Relaxed structures from a DFT study of these cases:
- bis(ethylcyclopentadienyl)ruthenium adsorbed on a full inhibitor layer of hexafluoroacetylacetone (enol) (bound by Hhfac → C5HO2F6* + ½ H2; 2.7 per nm²) on bare Cu(111)
- the reaction Ru(EtCp)2 → C14H17Ru* + H* (by C-H scission; Ru(EtCp)2 = bis(ethylcyclopentadienyl)ruthenium) at a full inhibitor layer of hexafluoroacetylacetone (enol) (bound by Hhfac → C5HO2F6* + ½ H2; 2.7 per nm²) on bare Cu(111)
- the reaction [C5HF6O2]* + Ru(EtCp)2 → EtCp* + [C5HF6O2]Ru(EtCp)* (Ru(EtCp)2 = bis(ethylcyclopentadienyl)ruthenium) at a full inhibitor layer of hexafluoroacetylacetone (enol) (bound by Hhfac → C5HO2F6* + ½ H2; 2.7 per nm²) on bare Cu(111)
- bis(ethylcyclopentadienyl)ruthenium adsorbed on a full inhibitor layer of hexafluoroacetylacetone (enol) (bound by Hhfac → C5HO2F6* + ½ H2; 2.7 per nm²), less one molecule per cell, on bare Cu(111)
- the reaction Ru(EtCp)2 → C14H17Ru* + H* (by C-H scission; Ru(EtCp)2 = bis(ethylcyclopentadienyl)ruthenium) at a full inhibitor layer of hexafluoroacetylacetone (enol) (bound by Hhfac → C5HO2F6* + ½ H2; 2.7 per nm²), less one molecule per cell, on bare Cu(111)

They can include metastable forms and reference structures, such as a clean host or a free molecule. Learned potentials proposed many of the starting structures, and made any amorphous part.

A slab (C34Cu108F24H22O8Ru), relaxed in r2SCAN+rVV10 with the first 54 atoms held:
197
Lattice="13.0813 0 0 -6.5407 11.3288 0 0 0 30" pbc="T T F"
Cu 2.907 0 6
Cu 7.267 0 6
Cu 11.628 0 6
Cu 0.727 1.259 6
Cu 5.087 1.259 6
Cu 9.448 1.259 6
Cu -1.454 2.518 6
Cu 2.907 2.518 6
Cu 7.267 2.518 6
Cu 0.727 3.776 6
Cu 5.087 3.776 6
Cu 9.448 3.776 6
Cu -1.454 5.035 6
Cu 2.907 5.035 6
Cu 7.267 5.035 6
Cu -3.634 6.294 6
Cu 0.727 6.294 6
Cu 5.087 6.294 6
Cu -1.454 7.553 6
Cu 2.907 7.553 6
Cu 7.267 7.553 6
Cu -3.634 8.811 6
Cu 0.727 8.811 6
Cu 5.087 8.811 6
Cu -5.814 10.07 6
Cu -1.453 10.07 6
Cu 2.907 10.07 6
Cu 1.454 0 8.056
Cu 5.814 0 8.056
Cu 10.174 0 8.056
Cu -0.727 1.259 8.056
Cu 3.634 1.259 8.056
Cu 7.994 1.259 8.056
Cu 1.454 2.518 8.056
Cu 5.814 2.518 8.056
Cu 10.174 2.518 8.056
Cu -0.727 3.776 8.056
Cu 3.634 3.776 8.056
Cu 7.994 3.776 8.056
Cu -2.907 5.035 8.056
Cu 1.454 5.035 8.056
Cu 5.814 5.035 8.056
Cu -0.727 6.294 8.056
Cu 3.634 6.294 8.056
Cu 7.994 6.294 8.056
Cu -2.907 7.553 8.056
Cu 1.454 7.553 8.056
Cu 5.814 7.553 8.056
Cu -5.087 8.811 8.056
Cu -0.727 8.811 8.056
Cu 3.634 8.811 8.056
Cu -2.907 10.07 8.056
Cu 1.454 10.07 8.056
Cu 5.814 10.07 8.056
Cu 10.902 1.249 10.096
Cu 2.186 1.262 10.105
Cu 6.539 1.258 10.085
Cu -0.004 2.511 10.08
Cu 4.345 2.527 10.14
Cu 8.693 2.518 10.098
Cu 2.178 3.748 10.126
Cu 6.528 3.766 10.116
Cu 10.886 3.759 10.087
Cu 0.002 5.037 10.111
Cu 4.361 5.012 10.115
Cu 8.734 5.048 10.074
Cu -2.211 6.284 10.106
Cu 2.157 6.285 10.112
Cu 6.528 6.272 10.094
Cu -0.014 7.533 10.127
Cu 4.355 7.53 10.098
Cu 8.718 7.515 10.111
Cu -2.183 8.79 10.096
Cu 2.172 8.82 10.131
Cu 6.526 8.805 10.083
Cu -4.369 10.029 10.108
Cu -0.007 10.048 10.084
Cu 4.343 10.053 10.116
Cu -2.176 11.303 10.081
Cu 2.192 11.298 10.104
Cu 6.539 11.32 10.093
Cu 7.275 0.007 12.066
Cu 11.584 0.038 12.091
Cu 0.76 1.231 12.082
Cu 5.072 1.213 12.073
Cu 9.433 1.271 12.092
Cu 11.577 2.528 12.113
Cu 0.726 3.802 12.111
Cu 9.432 3.782 12.128
Cu -1.47 5.014 12.066
Cu 2.88 5.035 12.1
Cu 7.316 5.062 12.084
Cu 5.095 6.297 12.147
Cu -1.512 7.484 12.12
Cu 7.241 7.544 12.091
Cu 2.909 7.554 12.099
Cu 0.772 8.806 12.123
Cu 5.059 8.757 12.116
Cu -5.773 10.042 12.107
Cu -1.485 10.086 12.111
Cu -3.626 11.289 12.082
Cu 2.918 2.498 12.248
Cu 7.276 2.477 12.163
Cu 5.106 3.78 12.203
Cu 0.727 6.296 12.23
Cu -3.658 8.755 12.154
Cu 2.904 10.084 12.289
Cu 9.434 6.309 12.457
H 8.632 4.88 13.132
O 5.88 10.248 13.644
O 0.015 2.481 13.668
O -0.605 9.038 13.667
O 6.22 2.985 13.937
O 4.522 5.276 13.939
O 0.532 6.449 14.244
C -3.052 7.214 14.214
O 2.929 2.482 14.302
H -3.084 8.306 14.306
H -2.007 6.929 14.379
O 2.98 10.317 14.424
F -4.942 11.31 14.752
F 6.01 0.136 14.92
C 0.001 2.647 14.947
C -0.547 9.122 14.948
C 5.962 10.426 14.916
F 10.797 2.072 14.982
C 6.588 3.503 15.027
C 5.139 5.481 15.023
F 8.195 1.759 15.083
F -1.771 4.171 15.094
F -2.457 10.506 15.099
F 3.841 7.483 15.151
F -5.139 9.211 15.19
H 9.15 5.526 15.265
H 8.151 6.958 15.279
C 2.415 2.468 15.43
C 9.178 6.609 15.354
C 0.556 6.972 15.379
C -5.691 10.411 15.425
C -1.389 2.937 15.487
C -1.162 10.414 15.477
C 3.56 10.502 15.504
C 6.123 4.684 15.6
C 1.061 2.608 15.808
C 7.655 2.727 15.826
C 4.818 6.796 15.754
F 5.914 7.586 15.768
C 0.025 8.205 15.798
C 4.94 10.575 15.807
F 2.223 5.398 15.942
F 4.583 1.917 16.223
F 8.65 3.535 16.242
H 6.579 5.01 16.525
C 1.212 6.104 16.468
F 1.413 10.749 16.526
C 3.37 2.267 16.628
C -3.278 6.96 16.68
F -5.578 10.677 16.726
F -1.471 2.878 16.819
F -1.122 10.541 16.799
C 2.703 10.619 16.783
H 5.205 10.724 16.844
F 7.127 2.171 16.924
H 0.852 2.694 16.864
H 0.052 8.437 16.852
F 0.33 5.22 16.973
F 4.463 6.595 17.029
H -3.653 9.158 16.986
H -2.352 5.015 17.264
C -3.177 8.249 17.307
F 2.913 1.301 17.447
F 3.478 3.391 17.361
F 9.625 0.343 17.532
C -2.475 6.065 17.459
F 1.687 6.82 17.492
F 2.869 9.51 17.536
H 6.074 8.639 18.098
H 6.31 5.873 18.307
C -2.306 8.145 18.434
C -1.87 6.789 18.529
Ru 9.056 6.87 18.77
C 6.999 6.184 19.073
H -2.031 8.951 19.097
C 6.308 8.707 19.163
H -1.204 6.382 19.274
H 6.903 9.614 19.299
C 7.123 7.522 19.568
H 8.02 4.275 19.657
H 4.451 9.705 19.703
C 7.888 5.337 19.8
H 4.371 7.943 19.782
C 5.011 8.808 19.97
C 8.092 7.486 20.619
C 8.565 6.146 20.762
H 5.222 8.843 21.04
H -4.665 8.339 21.197
H 9.308 5.806 21.466

A slab (C34Cu108F24H22O8Ru), relaxed in r2SCAN+rVV10 with the first 54 atoms held:
197
Lattice="13.0813 0 0 -6.5407 11.3288 0 0 0 30" pbc="T T F"
Cu 2.907 0 6
Cu 7.267 0 6
Cu 11.628 0 6
Cu 0.727 1.259 6
Cu 5.087 1.259 6
Cu 9.448 1.259 6
Cu -1.454 2.518 6
Cu 2.907 2.518 6
Cu 7.267 2.518 6
Cu 0.727 3.776 6
Cu 5.087 3.776 6
Cu 9.448 3.776 6
Cu -1.454 5.035 6
Cu 2.907 5.035 6
Cu 7.267 5.035 6
Cu -3.634 6.294 6
Cu 0.727 6.294 6
Cu 5.087 6.294 6
Cu -1.454 7.553 6
Cu 2.907 7.553 6
Cu 7.267 7.553 6
Cu -3.634 8.811 6
Cu 0.727 8.811 6
Cu 5.087 8.811 6
Cu -5.814 10.07 6
Cu -1.453 10.07 6
Cu 2.907 10.07 6
Cu 1.454 0 8.056
Cu 5.814 0 8.056
Cu 10.174 0 8.056
Cu -0.727 1.259 8.056
Cu 3.634 1.259 8.056
Cu 7.994 1.259 8.056
Cu 1.454 2.518 8.056
Cu 5.814 2.518 8.056
Cu 10.174 2.518 8.056
Cu -0.727 3.776 8.056
Cu 3.634 3.776 8.056
Cu 7.994 3.776 8.056
Cu -2.907 5.035 8.056
Cu 1.454 5.035 8.056
Cu 5.814 5.035 8.056
Cu -0.727 6.294 8.056
Cu 3.634 6.294 8.056
Cu 7.994 6.294 8.056
Cu -2.907 7.553 8.056
Cu 1.454 7.553 8.056
Cu 5.814 7.553 8.056
Cu -5.087 8.811 8.056
Cu -0.727 8.811 8.056
Cu 3.634 8.811 8.056
Cu -2.907 10.07 8.056
Cu 1.454 10.07 8.056
Cu 5.814 10.07 8.056
Cu 10.902 1.249 10.096
Cu 2.186 1.262 10.106
Cu 6.539 1.258 10.086
Cu -0.005 2.511 10.08
Cu 4.345 2.527 10.14
Cu 8.692 2.518 10.099
Cu 2.177 3.748 10.126
Cu 6.528 3.765 10.117
Cu 10.886 3.759 10.087
Cu 0.002 5.037 10.112
Cu 4.361 5.013 10.116
Cu 8.734 5.048 10.074
Cu -2.211 6.283 10.105
Cu 2.157 6.285 10.111
Cu 6.527 6.272 10.095
Cu -0.015 7.534 10.128
Cu 4.356 7.531 10.1
Cu 8.718 7.515 10.111
Cu -2.184 8.791 10.097
Cu 2.172 8.82 10.131
Cu 6.526 8.805 10.084
Cu -4.369 10.029 10.108
Cu -0.007 10.048 10.085
Cu 4.343 10.053 10.116
Cu -2.176 11.303 10.081
Cu 2.192 11.299 10.104
Cu 6.538 11.32 10.093
Cu 7.274 0.007 12.067
Cu 11.583 0.038 12.091
Cu 0.759 1.231 12.081
Cu 5.072 1.213 12.074
Cu 9.432 1.271 12.093
Cu 11.577 2.527 12.113
Cu 0.726 3.802 12.113
Cu 9.432 3.782 12.128
Cu -1.47 5.013 12.066
Cu 2.879 5.035 12.098
Cu 7.316 5.062 12.083
Cu 5.094 6.297 12.15
Cu -1.512 7.483 12.119
Cu 7.241 7.544 12.09
Cu 2.908 7.555 12.1
Cu 0.77 8.806 12.125
Cu 5.058 8.759 12.119
Cu -5.773 10.043 12.106
Cu -1.485 10.086 12.112
Cu -3.626 11.289 12.083
Cu 2.919 2.498 12.25
Cu 7.275 2.476 12.167
Cu 5.105 3.781 12.205
Cu 0.727 6.296 12.231
Cu -3.658 8.756 12.154
Cu 2.901 10.085 12.29
Cu 9.436 6.309 12.449
H 8.634 4.882 13.129
O 5.872 10.242 13.643
O 0.017 2.487 13.669
O -0.604 9.049 13.672
O 6.232 2.991 13.943
O 4.541 5.29 13.947
O 0.541 6.458 14.245
C -3.042 7.217 14.204
O 2.933 2.482 14.305
H -3.078 8.309 14.302
H -1.996 6.936 14.373
O 2.97 10.32 14.434
F -4.952 11.319 14.759
F 6.008 0.142 14.936
C 0.004 2.656 14.948
C 5.956 10.424 14.914
F 10.8 2.082 14.985
C 6.601 3.508 15.033
C 5.159 5.491 15.032
C -0.549 9.129 14.953
F 8.193 1.751 15.098
F -1.766 4.181 15.095
F -2.46 10.511 15.107
H 9.169 5.52 15.249
F 3.865 7.496 15.161
F -5.139 9.214 15.17
C 9.188 6.603 15.339
H 8.159 6.945 15.26
C 2.418 2.473 15.432
C 0.562 6.981 15.38
C -5.696 10.408 15.421
C -1.385 2.946 15.488
C -1.166 10.418 15.486
C 3.555 10.51 15.51
C 6.14 4.691 15.607
C 1.064 2.619 15.809
C 7.665 2.73 15.834
C 4.836 6.804 15.767
F 5.933 7.592 15.796
C 0.024 8.211 15.801
C 4.937 10.581 15.806
F 2.233 5.41 15.944
F 4.59 1.94 16.234
F 8.667 3.533 16.24
H 6.599 5.012 16.533
C 1.223 6.117 16.47
C 3.368 2.268 16.633
F 1.413 10.744 16.55
C -3.28 6.959 16.67
F -5.583 10.658 16.726
F -1.466 2.889 16.821
F -1.129 10.539 16.809
C 2.708 10.639 16.794
H 5.206 10.734 16.842
F 7.136 2.187 16.94
H 0.855 2.708 16.865
H 0.049 8.44 16.855
F 0.342 5.234 16.982
F 4.47 6.598 17.039
H -3.699 9.149 16.975
H -2.323 5.028 17.263
C -3.207 8.25 17.3
F 2.917 1.285 17.435
F 3.455 3.383 17.382
F 9.622 0.386 17.516
C -2.464 6.076 17.454
F 1.7 6.838 17.49
F 2.899 9.551 17.571
H 6.111 8.695 18.18
H 6.276 5.926 18.269
C -2.342 8.16 18.434
C -1.879 6.812 18.53
Ru 9.051 6.85 18.75
C 6.987 6.185 19.035
H -2.091 8.972 19.102
C 6.336 8.706 19.249
H -1.218 6.415 19.286
H 6.936 9.602 19.435
H 7.987 4.232 19.5
C 7.142 7.495 19.593
C 7.873 5.286 19.705
H 4.398 7.913 19.821
H 4.473 9.677 19.821
C 5.034 8.77 20.051
C 8.125 7.39 20.631
C 8.576 6.034 20.699
H 5.239 8.757 21.123
H -4.608 8.207 21.246
H 9.327 5.647 21.371

A slab (C29Cu108F18H21O6Ru), relaxed in r2SCAN+rVV10 with the first 54 atoms held:
183
Lattice="13.0813 0 0 -6.5407 11.3288 0 0 0 27.5" pbc="T T F"
Cu 2.907 0 6
Cu 7.267 0 6
Cu 11.628 0 6
Cu 0.727 1.259 6
Cu 5.087 1.259 6
Cu 9.448 1.259 6
Cu -1.454 2.518 6
Cu 2.907 2.518 6
Cu 7.267 2.518 6
Cu 0.727 3.776 6
Cu 5.087 3.776 6
Cu 9.448 3.776 6
Cu -1.454 5.035 6
Cu 2.907 5.035 6
Cu 7.267 5.035 6
Cu -3.634 6.294 6
Cu 0.727 6.294 6
Cu 5.087 6.294 6
Cu -1.454 7.553 6
Cu 2.907 7.553 6
Cu 7.267 7.553 6
Cu -3.634 8.811 6
Cu 0.727 8.811 6
Cu 5.087 8.811 6
Cu -5.814 10.07 6
Cu -1.453 10.07 6
Cu 2.907 10.07 6
Cu 1.454 0 8.055
Cu 5.814 0 8.055
Cu 10.174 0 8.055
Cu -0.727 1.259 8.055
Cu 3.634 1.259 8.055
Cu 7.994 1.259 8.055
Cu 1.454 2.518 8.055
Cu 5.814 2.518 8.055
Cu 10.174 2.518 8.055
Cu -0.727 3.776 8.055
Cu 3.634 3.776 8.055
Cu 7.994 3.776 8.055
Cu -2.907 5.035 8.055
Cu 1.454 5.035 8.055
Cu 5.814 5.035 8.055
Cu -0.727 6.294 8.055
Cu 3.634 6.294 8.055
Cu 7.994 6.294 8.055
Cu -2.907 7.553 8.055
Cu 1.454 7.553 8.055
Cu 5.814 7.553 8.055
Cu -5.087 8.811 8.055
Cu -0.727 8.811 8.055
Cu 3.634 8.811 8.055
Cu -2.907 10.07 8.055
Cu 1.454 10.07 8.055
Cu 5.814 10.07 8.055
Cu 4.352 0.007 10.119
Cu 2.175 1.247 10.097
Cu 6.52 1.248 10.09
Cu 10.889 1.228 10.1
Cu -0.008 2.503 10.075
Cu 4.35 2.503 10.129
Cu 8.717 2.504 10.089
Cu 2.177 3.758 10.104
Cu 6.521 3.762 10.094
Cu 10.888 3.764 10.096
Cu -0.008 5.039 10.093
Cu 4.35 5.015 10.103
Cu 8.722 5.02 10.107
Cu -2.201 6.28 10.097
Cu 2.171 6.285 10.092
Cu 6.535 6.282 10.078
Cu 0.004 7.545 10.118
Cu 8.716 7.534 10.091
Cu 4.347 7.552 10.127
Cu -2.184 8.803 10.077
Cu 2.158 8.802 10.15
Cu 6.518 8.793 10.097
Cu -0.006 10.043 10.102
Cu 4.358 10.045 10.133
Cu -4.364 10.068 10.085
Cu 2.181 11.306 10.091
Cu 6.521 11.31 10.104
Cu 7.25 0 12.085
Cu 0.672 1.246 12.102
Cu 9.423 1.268 12.11
Cu 2.865 2.536 12.145
Cu 7.284 2.507 12.083
Cu 11.618 2.504 12.102
Cu 0.695 3.757 12.086
Cu -1.468 5.017 12.116
Cu 2.914 5.002 12.114
Cu 7.256 5.022 12.1
Cu 0.67 6.257 12.137
Cu 5.099 6.256 12.106
Cu -1.495 7.539 12.085
Cu 2.922 7.541 12.14
Cu 7.277 7.516 12.092
Cu -3.649 8.791 12.098
Cu 7.271 10.046 12.085
Cu -1.487 10.056 12.111
Cu -3.648 11.268 12.141
Cu 5.101 1.223 12.18
Cu 9.435 3.747 12.155
Cu 5.091 3.784 12.18
Cu 9.437 6.284 12.174
Cu 0.702 8.819 12.213
Cu 5.095 8.77 12.22
Cu 2.88 10.052 12.156
Cu 5.104 11.324 12.164
O 2.567 1.187 13.79
O 1.904 6.51 13.808
O 3.724 10.992 13.896
O 5.167 2.428 13.979
O 0.015 8.748 14.146
O 5.747 8.815 14.165
H -1.148 2.405 14.31
H 7.764 5.395 14.534
H 0.583 4.124 14.628
C 8.824 5.205 14.622
C -3.226 6.208 14.677
H -3.378 7.278 14.658
C 9.445 3.92 14.805
H 8.924 2.976 14.861
C -1.976 5.531 14.902
F 7.964 0.317 14.997
C 2.823 0.994 15.025
C -2.223 4.117 14.996
H -1.014 6.01 15.008
C 1.984 6.719 15.063
C 3.554 10.614 15.102
C 4.85 2.348 15.198
C -1.201 3.048 15.214
F 4.295 6.359 15.2
C 0.232 8.432 15.338
C 5.383 8.973 15.347
F -4.335 10.071 15.283
F 0.612 0.209 15.386
F 3.032 4.621 15.424
C 0.184 3.596 15.503
F 6.083 4.318 15.635
H 0.884 2.799 15.75
C 3.122 5.934 15.711
C -4.639 11.315 15.704
C 8.959 0.007 15.837
C 3.825 1.589 15.767
C 1.197 7.546 15.847
C 4.299 9.716 15.842
F 7.125 7.439 15.875
H 11.548 2.381 16.013
F -0.913 10.388 16.069
C 5.752 3.132 16.158
H 0.163 4.301 16.339
F -1.941 8.496 16.25
C -0.734 9.091 16.339
F 9.409 1.161 16.378
F 6.894 2.457 16.39
C 6.24 8.27 16.423
Ru 9.768 5.146 16.578
H 3.811 1.471 16.839
F 1.899 10.612 16.842
H 1.343 7.517 16.916
H 4.058 9.607 16.89
F 2.006 0.011 17.038
F 3.173 6.053 17.04
F 6.918 9.177 17.155
F 5.176 3.359 17.349
F 5.49 7.57 17.294
F -0.333 8.983 17.616
H 7.278 5.613 18.016
H -3.912 7.534 18.128
C 8.332 5.457 18.189
H 11.131 2.445 18.338
C 9.333 6.474 18.25
H 8.496 3.229 18.359
H -0.709 3.682 18.446
C 8.977 4.196 18.37
C 10.381 4.42 18.541
C -2.489 5.837 18.468
H -1.535 6.336 18.557
C -1.678 3.375 18.847
C -1.557 3.12 20.351
H -0.809 2.352 20.555
H 10.572 2.786 20.766
H -1.264 4.03 20.878

A slab (C29Cu108F18H21O6Ru), relaxed in r2SCAN+rVV10 with the first 54 atoms held:
183
Lattice="13.0813 0 0 -6.5407 11.3288 0 0 0 27.5" pbc="T T F"
Cu 2.907 0 6
Cu 7.267 0 6
Cu 11.628 0 6
Cu 0.727 1.259 6
Cu 5.087 1.259 6
Cu 9.448 1.259 6
Cu -1.454 2.518 6
Cu 2.907 2.518 6
Cu 7.267 2.518 6
Cu 0.727 3.776 6
Cu 5.087 3.776 6
Cu 9.448 3.776 6
Cu -1.454 5.035 6
Cu 2.907 5.035 6
Cu 7.267 5.035 6
Cu -3.634 6.294 6
Cu 0.727 6.294 6
Cu 5.087 6.294 6
Cu -1.454 7.553 6
Cu 2.907 7.553 6
Cu 7.267 7.553 6
Cu -3.634 8.811 6
Cu 0.727 8.811 6
Cu 5.087 8.811 6
Cu -5.814 10.07 6
Cu -1.453 10.07 6
Cu 2.907 10.07 6
Cu 1.454 0 8.055
Cu 5.814 0 8.055
Cu 10.174 0 8.055
Cu -0.727 1.259 8.055
Cu 3.634 1.259 8.055
Cu 7.994 1.259 8.055
Cu 1.454 2.518 8.055
Cu 5.814 2.518 8.055
Cu 10.174 2.518 8.055
Cu -0.727 3.776 8.055
Cu 3.634 3.776 8.055
Cu 7.994 3.776 8.055
Cu -2.907 5.035 8.055
Cu 1.454 5.035 8.055
Cu 5.814 5.035 8.055
Cu -0.727 6.294 8.055
Cu 3.634 6.294 8.055
Cu 7.994 6.294 8.055
Cu -2.907 7.553 8.055
Cu 1.454 7.553 8.055
Cu 5.814 7.553 8.055
Cu -5.087 8.811 8.055
Cu -0.727 8.811 8.055
Cu 3.634 8.811 8.055
Cu -2.907 10.07 8.055
Cu 1.454 10.07 8.055
Cu 5.814 10.07 8.055
Cu 10.902 1.235 10.131
Cu 2.178 1.259 10.116
Cu 6.532 1.251 10.078
Cu -0.018 2.504 10.105
Cu 4.335 2.503 10.118
Cu 8.715 2.503 10.077
Cu 2.17 3.741 10.131
Cu 6.532 3.763 10.08
Cu 10.91 3.759 10.115
Cu -0.003 5.032 10.121
Cu 4.353 5.018 10.073
Cu 8.72 5.019 10.074
Cu -2.18 6.282 10.105
Cu 2.166 6.276 10.089
Cu 6.544 6.291 10.095
Cu -0.004 7.537 10.123
Cu 4.355 7.545 10.09
Cu 8.706 7.546 10.094
Cu -2.177 8.799 10.092
Cu 2.157 8.793 10.107
Cu 6.537 8.801 10.105
Cu -4.378 10.064 10.1
Cu -0.01 10.051 10.102
Cu 4.36 10.059 10.108
Cu -2.187 11.313 10.095
Cu 2.176 11.316 10.081
Cu 6.517 11.304 10.13
Cu 7.262 0.012 12.112
Cu 0.718 1.232 12.105
Cu 5.106 1.238 12.108
Cu 9.398 1.261 12.105
Cu 7.259 2.51 12.116
Cu 0.702 3.756 12.124
Cu 5.11 3.767 12.108
Cu 9.421 3.754 12.092
Cu 2.936 5.01 12.085
Cu 7.266 5.011 12.109
Cu 5.083 6.251 12.086
Cu 9.426 6.275 12.108
Cu -1.501 7.521 12.133
Cu 2.921 7.543 12.111
Cu 7.283 7.505 12.15
Cu -3.637 8.792 12.104
Cu 5.044 8.769 12.115
Cu -1.478 10.09 12.13
Cu 2.874 10.063 12.108
Cu -3.624 11.301 12.127
Cu 2.932 2.5 12.247
Cu 11.605 2.489 12.181
Cu -1.48 5.036 12.156
Cu 0.732 6.28 12.151
Cu 0.757 8.833 12.154
Cu -5.774 10.083 12.158
Cu 5.064 11.303 12.205
O 6.366 8.787 13.732
O -0.486 8.59 13.813
O 1.543 6.461 14.041
O 4.449 11.009 14.148
O 2.665 2.201 14.188
H 8.946 5.158 14.272
C -0.098 3.874 14.533
H 0.963 4.081 14.461
H -0.15 1.623 14.593
C -0.693 2.561 14.596
C -1.154 4.844 14.723
C 10.982 2.737 14.833
F 4.634 3.936 14.782
H -1.029 5.915 14.783
H 10.263 1.944 14.947
C -2.39 4.139 14.942
F 5.619 2.019 14.991
C 6.09 8.656 14.976
H 8.118 2.964 15.052
F 6.668 6.384 15.139
C -0.323 8.545 15.076
C 9.352 4.74 15.214
C 1.53 6.921 15.212
C 4.322 10.35 15.206
C 3.27 2.032 15.286
F -2.495 9.436 15.317
O -5.421 11.295 15.311
F 8.738 0.062 15.461
C 4.605 2.777 15.465
F 3.832 6.507 15.522
F 8.246 7.837 15.453
C 6.944 7.598 15.666
C 5.088 9.281 15.683
C 8.349 3.746 15.781
C 0.64 7.838 15.781
F -0.825 10.726 15.811
H 9.476 5.602 15.874
C -1.271 9.459 15.857
H 7.414 4.24 16.037
C 2.636 6.332 16.101
C 3.207 10.845 16.151
C 1.827 0.28 16.268
C 2.888 1.219 16.334
F 2.457 5.008 16.261
Ru -0.982 3.612 16.507
F 4.886 3.062 16.743
H 8.744 3.261 16.676
H 4.909 8.948 16.694
H 0.712 8.017 16.843
F 2.701 9.859 16.91
F 10.225 0.456 16.99
F 6.743 7.518 16.983
F -1.377 9.111 17.148
H 3.463 1.269 17.247
F 2.688 6.881 17.324
F -4.247 9.691 17.621
C -4.957 10.833 17.595
F 6.83 10.502 17.732
H -2.245 6.509 17.826
H 1.471 3.135 18.033
H 0.408 5.616 18.107
C 0.428 3.377 18.17
C -0.136 4.687 18.197
H 9.563 5.369 18.236
H -0.546 1.367 18.341
C -0.636 2.441 18.327
C -1.555 4.574 18.374
C 11.23 3.177 18.458
C -2.517 5.707 18.52
H 10.245 2.751 18.588
F 1.928 0.212 18.689
C -2.544 6.259 19.947
H -3.251 7.085 20.027
H -1.559 6.625 20.239
H -2.838 5.485 20.658
